Relaxed surfaces of Ba9Sc2Hf6O23F2 (I-4m2)

Miller indices refer to the conventional cell with roughly a = 4.2 Å, c = 71.8 Å. A slab's termination, or an adsorbate's site, needn't be the most stable one. Unless it was free, the lattice is the bulk crystal's, which may come from another functional.

A (001) slab (9 Ba, 2 F, 6 Hf, 23 O and 2 Sc atoms), relaxed in r2SCAN:
42
Lattice="4.1748 0 0 0 4.1748 0 0 0 49.1954" pbc="T T F"
O 0 0 7.923
Ba 2.087 2.087 8.044
Hf 0 0 9.956
O 2.087 0 9.983
O 0 2.087 9.983
O 0 0 12.093
Ba 2.087 2.087 12.117
Hf 0 0 14.177
O 2.087 0 14.181
O 0 2.087 14.178
O 0 0 16.271
Ba 2.087 2.087 16.267
O 0 2.087 18.349
Hf 0 0 18.371
O 2.087 0 18.378
O 0 0 20.445
Ba 2.087 2.087 20.407
Sc 0 0 22.537
F 2.087 0 22.508
O 0 2.087 22.543
O 0 0 24.598
Ba 2.087 2.087 24.598
Sc 0 0 26.659
O 2.087 0 26.652
F 0 2.087 26.687
O 0 0 28.75
Ba 2.087 2.087 28.789
Hf 0 0 30.824
O 2.087 0 30.847
O 0 2.087 30.818
O 0 0 32.925
Ba 2.087 2.087 32.929
Hf 0 0 35.018
O 2.087 0 35.017
O 0 2.087 35.015
O 0 0 37.102
Ba 2.087 2.087 37.078
Hf 0 0 39.239
O 2.087 0 39.212
O 0 2.087 39.212
Ba 2.087 2.087 41.151
O 0 0 41.273

A (101) slab (27 Ba, 6 F, 18 Hf, 69 O and 6 Sc atoms), relaxed in r2SCAN with the first 46 atoms held:
126
Lattice="4.1748 0 0 -2.0874 35.9775 0 0 0 28.182" pbc="T T F"
Ba 0 31.43 11.825
F 2.087 33.528 11.947
Ba 0 35.614 12.068
O 0 1.688 12.187
Ba 2.087 3.821 12.311
O 0 5.874 12.43
Ba 2.087 7.956 12.551
O 0 10.037 12.672
Ba 2.087 12.106 12.792
O 0 14.209 12.915
Ba 2.087 16.171 13.029
O 2.087 18.823 13.183
O 0 20.921 13.305
Hf 2.087 20.896 13.303
O 2.087 23.007 13.426
O 0 25.092 13.547
Hf 2.087 25.091 13.547
O 2.087 27.179 13.668
O 0 29.256 13.789
Hf 2.087 29.276 13.79
O 2.087 31.346 13.911
O 0 33.442 14.032
Sc 2.087 33.435 14.032
O 2.087 35.493 14.152
Sc 0 1.573 14.271
F 2.087 1.602 14.273
O 0 3.662 14.393
Hf 0 5.732 14.513
O 2.087 5.725 14.513
O 0 7.83 14.635
Hf 0 9.917 14.756
O 2.087 9.914 14.756
O 0 12.001 14.877
Hf 0 14.112 15
O 2.087 14.088 14.999
O 0 16.185 15.12
Ba 0 18.837 15.275
O 2.087 20.8 15.389
Ba 0 22.903 15.511
O 2.087 24.974 15.631
Ba 0 27.053 15.752
O 2.087 29.162 15.875
Ba 0 31.187 15.992
F 2.087 33.286 16.114
Ba 0 35.372 16.236
O 0 1.446 16.355
O 0 1.878 8.078
Ba 2.087 0.071 8.169
Ba 2.087 4.155 8.254
O 0 6.051 8.256
Ba 2.087 8.261 8.511
O 0 10.237 8.505
O 0 14.433 8.731
Ba 2.087 12.38 8.752
Ba 2.087 16.474 8.984
O 0 21.131 9.129
Hf 2.087 21.122 9.247
O 2.087 19.044 9.277
O 2.087 23.24 9.304
O 0 25.336 9.407
Hf 2.087 25.301 9.475
O 2.087 27.416 9.551
O 0 29.529 9.64
O 0 33.812 9.574
Hf 2.087 29.456 9.737
Sc 2.087 33.533 9.843
O 2.087 31.577 9.906
O 2.087 35.714 9.899
Sc 0 1.85 10.125
F 2.087 1.872 10.152
O 0 3.905 10.202
Hf 0 5.997 10.31
O 2.087 5.972 10.312
O 0 8.071 10.425
Hf 0 10.175 10.55
O 2.087 10.149 10.555
O 0 12.242 10.656
O 2.087 14.313 10.805
Hf 0 14.364 10.777
O 0 16.431 10.841
Ba 0 19.093 11.075
O 2.087 21.102 11.206
Ba 0 23.138 11.269
O 2.087 25.214 11.43
Ba 0 27.269 11.524
O 2.087 29.369 11.683
Ba 2.087 3.576 16.6
O 0 5.642 16.608
Ba 2.087 7.716 16.84
O 0 9.789 16.855
Ba 2.087 11.871 17.075
O 0 13.903 17.081
Ba 2.087 15.946 17.257
O 2.087 18.566 17.372
O 0 20.669 17.486
Hf 2.087 20.654 17.539
O 2.087 22.744 17.625
O 0 24.812 17.725
Hf 2.087 24.864 17.778
O 2.087 26.913 17.833
O 0 28.968 17.95
Hf 2.087 29.055 18.009
O 2.087 31.082 18.083
O 0 33.105 18.093
O 2.087 35.339 18.169
Sc 0 1.349 18.294
Sc 2.087 33.337 18.336
F 2.087 1.396 18.403
O 0 3.454 18.483
Hf 0 5.51 18.576
O 2.087 5.514 18.604
O 0 7.601 18.756
Hf 0 9.695 18.822
O 2.087 9.679 18.869
O 0 11.762 18.98
O 0 15.945 19.02
Hf 0 13.893 19.05
O 2.087 13.861 19.159
Ba 0 18.596 19.335
O 2.087 20.451 19.562
Ba 0 22.744 19.559
O 2.087 24.656 19.792
Ba 0 26.929 19.811
Ba 0 31.09 19.909
O 2.087 28.801 20.016
F 2.087 32.731 20.314

A (101) slab (27 Ba, 6 F, 18 Hf, 69 O and 6 Sc atoms), relaxed in r2SCAN with the first 46 atoms held:
126
Lattice="4.1748 0 0 -2.0874 35.9775 0 0 0 28.1813" pbc="T T F"
O 2.087 29.404 11.828
Ba 0 31.43 11.946
F 2.087 33.528 12.068
Ba 0 35.614 12.189
O 0 1.688 12.308
Ba 2.087 3.821 12.432
O 0 5.874 12.551
Ba 2.087 7.956 12.672
O 0 10.037 12.793
Ba 2.087 12.106 12.914
O 0 14.209 13.036
Ba 2.087 16.171 13.15
O 2.087 18.823 13.304
O 0 20.921 13.426
Hf 2.087 20.896 13.425
O 2.087 23.007 13.547
O 0 25.092 13.668
Hf 2.087 25.091 13.668
O 2.087 27.179 13.79
O 0 29.256 13.91
Hf 2.087 29.276 13.912
O 2.087 31.346 14.032
O 0 33.442 14.154
Sc 2.087 33.435 14.153
O 2.087 35.493 14.273
Sc 0 1.573 14.392
F 2.087 1.602 14.394
O 0 3.662 14.514
Hf 0 5.732 14.634
O 2.087 5.725 14.634
O 0 7.83 14.756
Hf 0 9.917 14.877
O 2.087 9.914 14.877
O 0 12.001 14.998
Hf 0 14.112 15.121
O 2.087 14.088 15.12
O 0 16.185 15.242
Ba 0 18.837 15.396
O 2.087 20.8 15.51
Ba 0 22.903 15.632
O 2.087 24.974 15.752
Ba 0 27.053 15.873
O 2.087 29.162 15.996
Ba 0 31.187 16.114
F 2.087 33.286 16.236
Ba 0 35.372 16.357
F 2.087 34.11 7.859
O 0 2.064 8.208
Ba 0 35.749 8.264
Ba 2.087 3.925 8.353
O 0 6.178 8.384
Ba 2.087 8.108 8.618
O 0 10.338 8.63
Ba 2.087 12.282 8.866
O 0 14.532 8.86
Ba 2.087 16.422 9.091
O 0 21.131 9.264
O 2.087 19.049 9.408
Hf 2.087 21.113 9.375
O 2.087 23.229 9.448
O 0 25.31 9.549
Hf 2.087 25.31 9.608
O 2.087 27.384 9.714
O 0 29.455 9.804
Hf 2.087 29.504 9.861
Sc 2.087 33.547 9.855
O 2.087 31.518 10.026
O 0 33.775 10.083
O 2.087 35.752 10.106
Sc 0 1.786 10.204
F 2.087 1.874 10.266
O 0 3.923 10.36
Hf 0 5.956 10.4
O 2.087 6.011 10.456
O 0 8.088 10.568
Hf 0 10.148 10.647
O 2.087 10.182 10.694
O 0 12.258 10.796
O 2.087 14.331 10.937
Hf 0 14.353 10.885
O 0 16.437 11.038
Ba 0 19.065 11.167
O 2.087 21.096 11.345
Ba 0 23.136 11.35
O 2.087 25.198 11.574
Ba 0 27.294 11.575
O 0 1.477 16.476
Ba 2.087 3.611 16.652
O 0 5.631 16.751
Ba 2.087 7.722 16.927
O 0 9.789 16.995
Ba 2.087 11.857 17.163
O 0 13.906 17.218
Ba 2.087 15.907 17.354
O 2.087 18.577 17.592
Hf 2.087 20.64 17.647
O 0 20.695 17.62
O 2.087 22.766 17.769
Hf 2.087 24.828 17.87
O 0 24.857 17.871
O 2.087 26.938 17.98
O 0 29.009 18.079
Hf 2.087 28.999 18.094
O 2.087 31.115 18.32
Sc 2.087 33.335 18.339
O 2.087 35.277 18.288
Sc 0 1.414 18.395
F 2.087 1.332 18.531
O 0 3.422 18.635
O 0 33.057 18.576
Hf 0 5.522 18.706
O 2.087 5.489 18.747
O 0 7.59 18.895
Hf 0 9.692 18.952
O 2.087 9.678 19.011
O 0 11.768 19.121
O 0 15.964 19.148
Hf 0 13.876 19.177
O 2.087 13.878 19.293
Ba 0 18.518 19.44
O 2.087 20.591 19.694
Ba 0 22.609 19.672
O 2.087 24.792 19.918
Ba 0 26.721 19.915
Ba 0 30.79 20.011
O 2.087 28.942 20.145

A (103) slab (27 Ba, 6 F, 18 Hf, 69 O and 6 Sc atoms), relaxed in r2SCAN with the first 57 atoms held:
126
Lattice="4.1748 0 0 -2.0874 36.4587 0 0 0 29.7615" pbc="T T F"
O 0 6.053 12.198
O 0 19.21 12.374
Hf 2.087 19.186 12.369
F 2.087 31.891 12.465
Hf 0 8.113 12.558
O 2.087 8.11 12.557
O 2.087 21.27 12.733
Ba 0 33.949 12.824
O 0 10.17 12.916
O 0 23.327 13.091
Hf 2.087 23.326 13.091
O 2.087 35.973 13.177
O 2.087 12.229 13.275
Hf 0 12.253 13.279
Ba 2.087 1.62 13.544
O 2.087 25.386 13.45
O 0 14.298 13.636
O 0 27.435 13.808
Hf 2.087 27.456 13.811
O 0 3.645 13.898
Ba 0 16.915 14.092
O 2.087 29.499 14.167
Ba 2.087 5.7 14.256
O 2.087 18.852 14.43
O 0 31.566 14.528
Sc 2.087 31.56 14.527
O 0 7.754 14.614
Ba 0 20.928 14.792
O 2.087 33.59 14.881
Ba 2.087 9.795 14.97
O 2.087 22.971 15.148
F 0 35.649 15.24
Sc 2.087 35.621 15.235
O 0 11.87 15.332
Ba 0 25.023 15.506
O 0 1.224 15.594
Ba 2.087 13.807 15.669
O 2.087 3.259 15.949
O 2.087 27.104 15.869
Hf 0 3.266 15.95
O 2.087 16.424 16.125
Ba 0 29.103 16.217
O 0 5.336 16.311
O 0 18.493 16.486
Hf 2.087 18.469 16.482
F 2.087 31.174 16.578
Hf 0 7.396 16.67
O 2.087 7.393 16.67
O 2.087 20.553 16.845
Ba 0 33.232 16.937
O 0 9.453 17.029
O 0 22.61 17.204
Hf 2.087 22.609 17.204
O 2.087 35.256 17.29
Hf 0 11.536 17.392
O 2.087 11.512 17.388
O 2.087 24.669 17.563
O 2.087 17.986 8.268
O 0 19.988 8.342
F 2.087 32.996 8.326
Hf 2.087 19.976 8.392
O 2.087 22.055 8.685
Ba 0 34.58 8.92
O 0 0.351 9.144
O 0 24.079 9.065
Hf 2.087 24.065 9.097
O 2.087 26.116 9.398
Ba 2.087 2.204 9.507
Ba 0 17.682 9.663
O 0 4.427 9.797
O 0 28.159 9.767
Hf 2.087 28.152 9.823
O 2.087 30.166 10.207
Sc 2.087 32.205 10.237
Ba 2.087 6.311 10.27
O 2.087 19.707 10.361
O 0 32.383 10.501
O 0 8.558 10.555
Ba 0 21.693 10.599
O 2.087 34.33 10.767
Ba 2.087 10.377 10.97
O 2.087 23.715 11.041
Sc 2.087 36.317 11.103
F 0 36.396 11.168
O 0 12.695 11.264
Ba 0 25.787 11.297
O 0 1.954 11.495
Ba 2.087 14.405 11.664
Hf 0 3.969 11.776
O 2.087 4.01 11.829
O 2.087 27.774 11.755
Ba 0 29.948 11.979
O 2.087 17.083 12.08
Ba 2.087 0.909 17.707
O 0 13.648 17.729
O 0 26.702 17.926
Hf 2.087 26.708 17.925
O 0 2.897 18.032
Ba 0 16.272 18.06
Ba 2.087 4.947 18.447
O 2.087 28.761 18.421
O 2.087 18.099 18.517
O 0 6.981 18.735
Ba 0 20.24 18.746
Sc 2.087 30.973 18.675
O 0 30.656 18.883
O 2.087 32.896 18.855
Ba 2.087 9.02 19.146
O 2.087 22.273 19.234
Sc 2.087 34.982 19.194
F 0 34.881 19.313
O 0 10.996 19.407
Ba 0 24.261 19.477
O 0 0.476 19.655
O 2.087 2.506 19.986
Hf 0 2.553 19.964
O 2.087 26.366 19.957
Ba 0 28.256 20.05
Ba 2.087 13.014 20.102
O 0 4.559 20.394
Hf 0 6.641 20.673
O 2.087 6.603 20.703
O 0 8.635 21.095
Hf 0 10.722 21.372
O 2.087 10.705 21.421
O 0 12.709 21.512

A (102) slab (45 Ba, 10 F, 30 Hf, 115 O and 10 Sc atoms), relaxed in r2SCAN with the first 94 atoms held:
210
Lattice="4.1748 0 0 0 72.3174 0 0 0 28.3363" pbc="T T F"
O 2.087 13.535 11.9
Hf 0 13.56 11.903
O 2.087 49.694 11.9
F 0 69.037 12.047
O 0 15.622 12.143
O 0 32.913 12.051
Sc 2.087 32.906 12.05
Ba 0 51.647 12.127
O 2.087 34.954 12.288
Ba 2.087 71.112 12.288
Ba 0 18.261 12.449
O 0 54.285 12.434
O 0 0.836 12.525
F 0 37.029 12.529
Sc 2.087 37.001 12.526
O 2.087 20.213 12.676
Hf 0 56.348 12.673
O 2.087 56.372 12.676
Ba 2.087 2.959 12.772
O 2.087 39.08 12.768
Ba 0 22.306 12.919
O 0 58.448 12.918
O 0 5.001 13.009
O 0 41.132 13.006
Hf 2.087 41.139 13.007
O 2.087 24.366 13.159
O 2.087 43.226 13.25
Hf 0 60.522 13.159
O 2.087 60.523 13.159
Ba 2.087 7.072 13.25
Ba 0 26.435 13.399
O 0 62.599 13.4
O 0 9.144 13.491
O 0 45.3 13.491
Hf 2.087 45.303 13.491
O 2.087 28.534 13.643
Hf 0 64.686 13.643
O 2.087 64.665 13.64
Ba 2.087 11.201 13.73
O 2.087 47.377 13.732
Ba 0 30.549 13.878
O 0 66.746 13.882
O 0 13.295 13.973
O 0 49.453 13.973
Hf 2.087 49.477 13.976
F 2.087 32.637 14.12
Sc 0 68.824 14.124
O 2.087 68.83 14.124
Ba 2.087 15.247 14.2
O 2.087 51.54 14.216
Ba 0 34.713 14.362
O 0 70.871 14.362
O 2.087 17.886 14.507
Ba 2.087 54.178 14.523
Sc 0 0.601 14.6
F 2.087 0.629 14.603
O 2.087 36.754 14.599
Hf 2.087 19.948 14.747
O 0 19.972 14.75
O 0 56.131 14.75
O 0 2.68 14.841
Ba 0 38.876 14.845
O 2.087 22.049 14.991
Ba 2.087 58.224 14.993
Hf 0 4.74 15.081
O 2.087 4.733 15.08
O 2.087 40.919 15.083
O 0 24.123 15.232
Hf 2.087 24.122 15.232
O 0 60.284 15.232
O 0 6.827 15.323
Ba 0 42.99 15.324
O 2.087 26.199 15.473
Ba 2.087 62.353 15.473
Hf 0 8.904 15.565
O 2.087 8.9 15.564
O 2.087 45.061 15.564
O 0 28.266 15.714
Hf 2.087 28.286 15.716
O 0 64.452 15.717
O 0 10.977 15.806
Ba 0 47.119 15.804
Hf 0 13.078 16.05
O 2.087 13.053 16.047
O 2.087 30.346 15.955
O 2.087 49.212 16.047
Ba 2.087 66.467 15.951
O 0 32.431 16.198
Sc 2.087 32.424 16.197
F 0 68.555 16.194
O 0 15.14 16.289
Ba 0 51.165 16.274
O 2.087 34.472 16.435
Ba 2.087 70.63 16.435
F 0 69.909 7.85
Ba 2.087 71.524 8.357
O 0 1.45 8.451
O 0 54.944 8.625
Hf 0 56.947 8.648
O 2.087 56.944 8.597
Ba 2.087 3.314 8.708
O 0 59.023 8.808
O 0 5.549 8.867
Hf 0 61.051 9.128
O 2.087 61.057 9.1
Ba 2.087 7.462 9.213
O 0 63.109 9.305
O 0 9.708 9.36
Hf 0 65.164 9.621
O 2.087 65.165 9.566
Ba 2.087 11.617 9.719
Sc 0 69.228 9.804
O 0 13.888 9.864
O 0 67.194 9.888
F 2.087 33.502 9.999
Ba 2.087 54.745 10.028
O 2.087 69.424 10.057
Ba 2.087 15.689 10.171
O 0 71.382 10.209
Sc 0 1.065 10.437
Ba 0 35.062 10.401
F 2.087 1.15 10.496
O 0 20.43 10.624
O 2.087 37.337 10.552
O 0 56.779 10.628
O 0 3.186 10.706
O 2.087 18.341 10.667
Hf 2.087 20.394 10.717
Ba 0 39.254 10.806
Ba 2.087 58.768 10.772
Hf 0 5.212 10.871
O 2.087 5.266 10.923
O 2.087 22.503 11
O 2.087 41.456 10.992
O 0 60.798 11.086
O 0 7.332 11.152
O 0 24.576 11.177
Hf 2.087 24.59 11.206
Ba 2.087 62.886 11.235
Ba 0 43.389 11.315
Hf 0 9.38 11.363
O 2.087 9.416 11.405
O 2.087 26.637 11.482
O 2.087 45.584 11.477
O 0 11.481 11.648
O 0 28.704 11.647
O 0 64.891 11.57
Hf 2.087 28.779 11.687
Ba 2.087 67.073 11.678
Ba 0 47.527 11.793
O 2.087 30.745 12.08
Ba 0 17.784 16.408
Sc 2.087 36.55 16.521
F 0 36.551 16.614
O 0 0.372 16.669
O 0 53.79 16.656
O 2.087 19.728 16.793
O 2.087 38.61 16.837
O 2.087 55.898 16.844
Ba 0 21.786 16.892
Hf 0 55.846 16.871
Ba 2.087 2.484 16.969
O 0 40.681 17.049
Hf 2.087 40.676 17.027
O 0 57.956 17.12
O 0 4.486 17.179
O 2.087 23.954 17.276
O 2.087 42.767 17.317
Hf 0 60.015 17.337
O 2.087 60.034 17.34
Ba 0 25.849 17.376
Ba 2.087 6.556 17.475
Hf 2.087 44.84 17.511
O 0 44.854 17.557
O 0 62.108 17.571
O 0 8.603 17.654
Ba 0 29.918 17.734
O 2.087 28.19 17.774
O 2.087 46.933 17.763
Hf 0 64.164 17.797
O 2.087 64.167 17.79
Ba 2.087 10.654 17.934
Hf 2.087 49.018 17.997
O 0 12.638 18.101
O 0 49.025 18.11
O 2.087 51.115 18.079
O 0 66.255 18.159
Sc 0 68.468 18.297
O 0 70.407 18.358
Ba 2.087 53.631 18.544
O 2.087 68.175 18.521
Sc 0 0.186 18.584
F 2.087 0.097 18.705
Ba 2.087 14.675 18.696
O 0 2.162 18.947
O 0 55.646 18.906
Ba 2.087 57.707 19.006
Hf 0 4.249 19.128
O 2.087 4.206 19.149
O 0 6.276 19.449
O 0 59.843 19.378
Ba 2.087 61.795 19.488
O 2.087 8.332 19.636
Hf 0 8.365 19.606
O 0 63.975 19.845
Ba 2.087 65.836 19.823
O 0 10.379 19.929
Hf 0 12.466 20.076
O 2.087 12.462 20.126
O 0 14.465 20.115
